Relaxed structures: F-43m InAs(100) on Pca21 PtGeSe(010)

2 cells of InAs(100) on 1 of PtGeSe(010), with [001] along [001]; the film is strained by −0.8% and −1.3% in the plane and +1.4% along its normal. The learned potential PET-MAD placed the film on the substrate, for up to three pairs of terminations. DFT then relaxed up to 6 Å on each side of the interface, with the rest of the substrate held and the rest of the film rigid, and the same atoms of each slab alone.

The interface (16 As, 16 Ge, 16 In, 16 Pt and 16 Se atoms), relaxed in r2SCAN+rVV10:
80
Lattice="6.0099 0 0 0 6.0374 0 0 0 60.48" pbc="T T F"
Se 0.707 3.715 6.948
Se 3.711 5.343 6.95
Pt 2.983 3.028 7.827
Pt 5.991 6.031 7.825
Ge 2.283 0.704 8.362
Ge 5.288 2.317 8.362
Ge 2.249 3.743 10.007
Ge 5.253 5.313 10.004
Pt 6.002 3.059 10.66
Pt 2.996 5.999 10.66
Se 0.676 0.713 11.405
Se 3.685 2.306 11.406
Se 0.693 3.721 13.082
Se 3.698 5.335 13.082
Pt 0.022 0.053 13.834
Pt 3.027 2.965 13.834
Ge 2.297 0.715 14.535
Ge 5.302 2.304 14.535
Ge 2.297 3.734 16.059
Ge 5.302 5.322 16.059
Pt 0.022 3.072 16.76
Pt 3.027 5.984 16.76
Se 0.693 0.702 17.512
Se 3.698 2.316 17.512
Se 0.693 3.721 19.175
Se 3.698 5.335 19.175
Pt 0.022 0.053 19.926
Pt 3.027 2.965 19.926
Ge 2.297 0.715 20.627
Ge 5.302 2.304 20.627
Ge 2.297 3.734 22.152
Ge 5.302 5.322 22.152
Pt 0.022 3.072 22.853
Pt 3.027 5.984 22.853
Se 0.693 0.702 23.605
Se 3.698 2.316 23.605
Se 0.69 3.722 25.27
Se 3.693 5.331 25.268
Pt 0.01 0.039 26.02
Pt 3.017 2.975 26.02
Ge 2.279 0.722 26.7
Ge 5.293 2.295 26.707
Ge 2.277 3.762 28.255
Ge 5.275 5.276 28.25
Pt 0.027 3.044 28.949
Pt 3.03 6.012 28.917
Se 0.687 0.654 29.624
Se 3.717 2.364 29.608
In 2.155 1.622 31.724
As 0.309 3.434 31.679
As 3.806 5.658 31.662
In 5.08 1.534 33.146
In 2.059 4.597 33.336
As 0.502 0.057 34.826
As 3.539 2.975 34.807
In 2.02 1.517 36.356
In 5.025 4.536 36.356
As 3.523 0.008 37.899
As 0.518 3.027 37.899
In 5.025 1.517 39.442
In 2.02 4.536 39.442
As 0.518 0.008 40.984
As 3.523 3.027 40.984
In 2.02 1.517 42.527
In 5.025 4.536 42.527
As 3.523 0.008 44.07
As 0.518 3.027 44.07
In 5.025 1.517 45.613
In 2.02 4.536 45.613
As 0.518 0.008 47.156
As 3.523 3.027 47.156
In 2.02 1.517 48.699
In 5.025 4.536 48.699
As 3.53 0.004 50.231
As 0.512 3.031 50.23
In 5.021 1.524 51.792
In 2.016 4.54 51.785
As 0.777 0.271 53.407
As 3.266 2.782 53.408
In 5.028 4.545 53.547

The strained slab of F-43m InAs(100) alone (16 As and 16 In atoms), relaxed in r2SCAN+rVV10:
32
Lattice="6.0099 0 0 0 6.0374 0 0 0 35.84" pbc="T T F"
In 2.013 1.506 6.799
As 0.263 3.258 7.022
As 3.761 5.789 7.022
In 5.017 1.505 8.658
In 2.012 4.524 8.654
As 0.515 0 10.209
As 3.512 3.013 10.209
In 2.013 1.508 11.743
In 5.018 4.526 11.743
As 0.51 3.017 13.286
As 3.515 6.036 13.286
In 5.018 1.508 14.829
In 2.013 4.526 14.829
As 3.515 3.017 16.372
As 0.51 6.036 16.372
In 2.013 1.508 17.915
In 5.018 4.526 17.915
As 0.51 3.017 19.458
As 3.515 6.036 19.458
In 5.018 1.508 21
In 2.013 4.526 21
As 3.515 3.017 22.543
As 0.51 6.036 22.543
In 2.013 1.508 24.086
In 5.018 4.526 24.086
As 0.504 3.021 25.617
As 3.522 6.032 25.618
In 5.013 1.514 27.179
In 2.009 4.53 27.173
As 0.769 0.261 28.794
As 3.258 2.772 28.795
In 5.02 4.535 28.934

The interface (16 As, 16 Ge, 16 In, 16 Pt and 16 Se atoms), relaxed in r2SCAN+rVV10:
80
Lattice="6.0099 0 0 0 6.0374 0 0 0 61.44" pbc="T T F"
Se 0.707 3.715 6.538
Se 3.711 5.343 6.54
Pt 2.983 3.028 7.417
Pt 5.991 6.031 7.415
Ge 2.283 0.704 7.952
Ge 5.288 2.317 7.951
Ge 2.249 3.743 9.596
Ge 5.253 5.313 9.593
Pt 6.002 3.059 10.249
Pt 2.996 5.999 10.249
Se 0.676 0.713 10.994
Se 3.685 2.306 10.996
Se 0.693 3.721 12.671
Se 3.698 5.335 12.671
Pt 0.022 0.053 13.423
Pt 3.027 2.965 13.423
Ge 2.297 0.715 14.124
Ge 5.302 2.304 14.124
Ge 2.297 3.734 15.649
Ge 5.302 5.322 15.649
Pt 0.022 3.072 16.35
Pt 3.027 5.984 16.35
Se 0.693 0.702 17.101
Se 3.698 2.316 17.101
Se 0.693 3.721 18.764
Se 3.698 5.335 18.764
Pt 0.022 0.053 19.515
Pt 3.027 2.965 19.515
Ge 2.297 0.715 20.216
Ge 5.302 2.304 20.216
Ge 2.297 3.734 21.741
Ge 5.302 5.322 21.741
Pt 0.022 3.072 22.442
Pt 3.027 5.984 22.442
Se 0.693 0.702 23.194
Se 3.698 2.316 23.194
Se 0.699 3.728 24.852
Se 3.705 5.337 24.852
Pt 0.026 0.061 25.607
Pt 3.035 2.966 25.597
Ge 2.3 0.726 26.288
Ge 5.308 2.311 26.302
Ge 2.346 3.705 27.847
Ge 5.297 5.303 27.828
Pt 0.043 3.094 28.533
Pt 3.067 5.977 28.511
Se 0.762 0.746 29.228
Se 3.762 2.287 29.344
As 0.741 4.051 30.851
In 3.445 4.945 30.981
In 1.469 1.78 31.613
As 5.181 3.878 32.811
As 2.67 0.298 33.228
In 3.975 2.157 34.522
In 0.79 5.096 34.548
As 5.42 0.632 36.085
As 2.415 3.651 36.085
In 0.912 2.141 37.628
In 3.917 5.16 37.628
As 2.415 0.632 39.171
As 5.42 3.651 39.171
In 3.917 2.141 40.714
In 0.912 5.16 40.714
As 5.42 0.632 42.256
As 2.415 3.651 42.256
In 0.912 2.141 43.799
In 3.917 5.16 43.799
As 2.415 0.632 45.342
As 5.42 3.651 45.342
In 3.917 2.141 46.885
In 0.912 5.16 46.885
As 5.42 0.632 48.428
As 2.415 3.651 48.428
In 0.923 2.164 49.962
In 3.899 5.146 49.96
As 2.412 0.634 51.525
As 5.417 3.656 51.532
In 4.265 1.794 52.998
In 0.564 5.514 53.001
As 5.413 0.632 54.928

The strained slab of F-43m InAs(100) alone (16 As and 16 In atoms), relaxed in r2SCAN+rVV10:
32
Lattice="6.0099 0 0 0 6.0374 0 0 0 38.4" pbc="T T F"
As 2.4 3.742 6.522
In 1.304 2.531 8.44
In 3.603 4.84 8.445
As 2.454 0.672 9.927
As 5.454 3.683 9.933
In 3.958 2.172 11.493
In 0.933 5.214 11.487
As 5.451 0.674 13.028
As 2.446 3.693 13.028
In 0.943 2.183 14.571
In 3.948 5.202 14.571
As 2.446 0.674 16.114
As 5.451 3.693 16.114
In 3.948 2.183 17.657
In 0.943 5.202 17.657
As 5.451 0.674 19.2
As 2.446 3.693 19.2
In 0.943 2.183 20.742
In 3.948 5.202 20.742
As 2.446 0.674 22.285
As 5.451 3.693 22.285
In 3.948 2.183 23.828
In 0.943 5.202 23.828
As 5.451 0.674 25.371
As 2.446 3.693 25.371
In 0.954 2.206 26.905
In 3.93 5.188 26.903
As 2.443 0.676 28.468
As 5.448 3.698 28.475
In 4.296 1.836 29.941
In 0.595 5.556 29.944
As 5.444 0.674 31.871
